Relaxed structures from a DFT study of the aqueous cleavage of the Si-O bond of Si(OH)2F-OSiH3 (a cluster model of SiO2) by F⁻; 3 further explicit waters

They can include metastable forms and fragments. Learned potentials proposed many of the starting structures.

The reactants' complex (2 F, 11 H, 6 O and 2 Si atoms, charge -1, singlet), relaxed in B3LYP-D4 in a continuum of water:
21
pbc="F F F"
O -0.008 -1.977 -0.336
Si 0.948 -1.109 -1.301
O 0.204 -0.092 -2.315
F 1.677 -2.177 -2.263
O 2.116 -0.342 -0.475
Si 2.945 -0.179 0.94
F -1.365 -0.799 1.388
O -3.28 0 -0.201
O -0.208 1.545 1.349
O -1.332 1.725 -1.172
H -0.561 -1.512 0.387
H -0.38 0.627 -1.922
H 3.185 1.261 1.18
H 4.244 -0.883 0.819
H 2.17 -0.761 2.061
H -2.596 -0.363 0.427
H -3.49 -0.732 -0.799
H -0.615 2.109 2.022
H -0.642 0.654 1.455
H -0.888 1.824 -0.294
H -2.123 1.178 -0.951

The products' complex (2 F, 11 H, 6 O and 2 Si atoms, charge -1, singlet), relaxed in B3LYP-D4 in a continuum of water:
21
pbc="F F F"
O 0.657 2.048 0.558
Si 0.296 0.408 0.638
O -0.41 -0.253 2.018
F -1.294 0.692 0.041
O -2.672 -1.652 1.652
Si -3.376 -1.616 0.16
F 1.859 0.118 1.244
O 2.947 -0.071 -2.075
O 0.641 -0.589 -0.675
O 2.979 2.539 -0.978
H -0.073 2.588 0.223
H 0.222 -0.613 2.658
H -4.402 -2.688 0.179
H -4.054 -0.326 -0.122
H -2.405 -1.901 -0.927
H 2.138 -0.328 -1.569
H 3.648 -0.646 -1.735
H -1.851 -1.113 1.804
H -0.102 -0.691 -1.288
H 3.065 1.656 -1.399
H 2.187 2.44 -0.407

An intermediate (2 F, 11 H, 6 O and 2 Si atoms, charge -1, singlet), relaxed in B3LYP-D4 in a continuum of water:
21
pbc="F F F"
O -1.795 -2.827 0.157
Si -1.087 -1.315 0.106
O -1.997 0.101 0.022
F -1.181 -1.229 1.809
O 0.573 -1.171 0.127
Si 1.693 -0.958 1.309
F -1.045 -1.384 -1.643
O 0.42 0.622 -2.905
O 1.229 2.372 -0.881
O -0.69 2.273 1.092
H -1.917 -3.223 -0.717
H -2.195 0.382 -0.884
H 1.751 -2.126 2.223
H 3.01 -0.813 0.641
H 1.431 0.265 2.107
H 0.705 1.212 -2.171
H -0.068 -0.102 -2.467
H 2.073 2.105 -0.488
H 0.579 2.346 -0.135
H -1.209 1.492 0.779
H -0.28 1.978 1.92
